Relaxed structures from a DFT study of a free-standing (112) film of 8 cation layers cut from tetragonal (P42/nmc) ZrO2; indexed on a 3.6 × 3.6 × 5.2 Å cell, with 1 × (O added as a peroxide) on each face per 37 Å² cell

They can include metastable forms, forms that only their symmetry keeps from distorting, and reference structures, such as a clean host or a free molecule. Many lattices were held, and may come from another functional. Learned potentials proposed many of the starting structures, and made any amorphous part.

A film (34 O and 16 Zr atoms), relaxed in r2SCAN+rVV10:
50
Lattice="5.0837 0 0 0 7.2749 0 0 0 28" pbc="T T F"
O 3.287 5.816 7.019
O 0.721 1.466 7.118
O 0.72 2.927 7.083
Zr 2.411 0.209 7.778
O 3.213 2.228 7.805
Zr 2.376 4.189 7.796
O 1.026 5.88 7.907
Zr 4.91 2.192 9.023
O 3.793 0.128 9.273
O 3.732 4.314 9.399
O 1.198 3.782 9.536
O 1.266 0.647 9.605
Zr 0.091 5.843 9.655
O 4.038 2.133 10.934
O 1.512 5.791 11.109
Zr 2.657 0.499 11.272
Zr 2.656 4.016 11.275
O 3.996 6.054 11.475
O 1.637 2.33 11.704
O 3.957 3.909 12.89
O 1.384 0.253 12.962
Zr 0.133 2.269 13.095
Zr 0.142 5.928 13.133
O 3.894 0.681 13.201
O 1.404 4.299 13.25
O 3.945 5.77 14.748
O 1.351 2.113 14.797
Zr 2.674 0.524 14.903
Zr 2.683 4.139 14.866
O 3.924 2.539 15.038
O 1.415 6.16 15.109
O 4.179 0.463 16.294
O 1.453 4.015 16.523
Zr 0.114 2.294 16.727
Zr 0.114 6.052 16.725
O 4.054 4.279 16.889
O 1.496 0.661 17.064
Zr 2.632 4.224 18.343
O 3.807 2.148 18.393
O 3.739 6.288 18.462
O 1.19 5.755 18.601
O 1.25 2.667 18.725
Zr 2.367 0.604 18.975
O 3.567 4.19 20.091
O 0.67 0.57 20.193
Zr 4.952 2.588 20.221
Zr 4.918 5.883 20.203
O 3.261 1.331 20.881
O 3.261 7.145 20.914
O 0.744 4.256 20.981

A film (34 O and 16 Zr atoms), relaxed in r2SCAN+rVV10:
50
Lattice="5.0837 0 0 0 7.2749 0 0 0 28.6" pbc="T T F"
O 3.261 6.564 7.012
O 3.3 5.148 7.114
O 1.139 2.18 8.045
Zr 2.35 0.472 8.357
O 3.575 2.255 8.357
Zr 2.325 3.948 8.388
O 1.265 5.883 8.544
O 3.766 0.103 9.831
Zr 4.961 2.185 9.777
O 3.682 4.331 10.008
O 1.132 3.816 10.128
O 1.231 0.625 10.235
Zr 0.114 5.851 10.189
O 4.013 2.097 11.629
O 1.476 5.785 11.722
Zr 2.645 0.468 11.898
Zr 2.643 4.05 11.888
O 3.988 6.065 12.065
O 1.594 2.35 12.267
O 3.943 3.929 13.488
O 1.363 0.264 13.561
Zr 0.113 2.268 13.694
Zr 0.114 5.93 13.734
O 3.882 0.657 13.832
O 1.385 4.298 13.864
O 1.337 2.112 15.406
O 3.933 5.759 15.369
Zr 2.655 0.523 15.524
Zr 2.662 4.139 15.477
O 3.913 2.546 15.637
O 1.397 6.164 15.713
O 4.165 0.467 16.905
O 1.437 4.02 17.133
Zr 0.098 2.296 17.333
Zr 0.097 6.049 17.332
O 4.041 4.271 17.508
O 1.482 0.659 17.672
O 3.793 2.143 19.006
Zr 2.617 4.221 18.957
O 3.726 6.287 19.071
O 1.176 5.755 19.211
O 1.234 2.664 19.333
Zr 2.353 0.601 19.586
O 3.554 4.189 20.703
O 0.657 0.567 20.807
Zr 4.938 2.585 20.831
Zr 4.906 5.881 20.812
O 3.248 1.328 21.494
O 3.248 7.142 21.522
O 0.733 4.253 21.588

A film (34 O and 16 Zr atoms), relaxed in r2SCAN+rVV10:
50
Lattice="5.0837 0 0 0 7.2749 0 0 0 29.2" pbc="T T F"
O 3.175 6.553 6.999
O 3.216 5.138 7.103
O 1.063 2.171 8.036
Zr 2.273 0.461 8.348
O 3.499 2.243 8.347
Zr 2.249 3.937 8.38
O 1.187 5.871 8.536
O 3.689 0.09 9.823
Zr 4.885 2.176 9.768
O 3.608 4.319 9.999
O 1.059 3.804 10.123
O 1.155 0.616 10.226
Zr 0.038 5.84 10.179
O 3.937 2.086 11.619
O 1.402 5.777 11.71
Zr 2.571 0.456 11.893
Zr 2.569 4.04 11.884
O 3.911 6.048 12.059
O 1.52 2.335 12.259
O 3.873 3.912 13.484
O 1.3 0.245 13.565
Zr 0.041 2.258 13.681
Zr 0.04 5.917 13.721
O 3.816 0.648 13.824
O 1.321 4.296 13.849
O 1.275 2.123 15.379
O 3.863 5.748 15.354
Zr 2.584 0.51 15.524
Zr 2.583 4.127 15.48
O 3.844 2.525 15.64
O 1.332 6.132 15.719
O 4.066 0.434 16.943
O 1.374 3.997 17.145
Zr 0.033 2.316 17.309
Zr 0.031 6.004 17.321
O 3.949 4.268 17.494
O 1.402 0.684 17.583
O 3.704 2.156 18.978
Zr 2.585 4.205 19.025
O 3.605 6.243 19.081
O 1.07 5.727 19.205
Zr 2.348 0.598 19.435
O 1.154 2.68 19.38
O 3.736 4.177 20.667
Zr 4.796 6.113 20.823
O 0.963 0.529 20.857
Zr 4.821 2.313 20.855
O 3.611 0.605 21.167
O 0.684 4.912 22.099
O 0.644 3.497 22.201
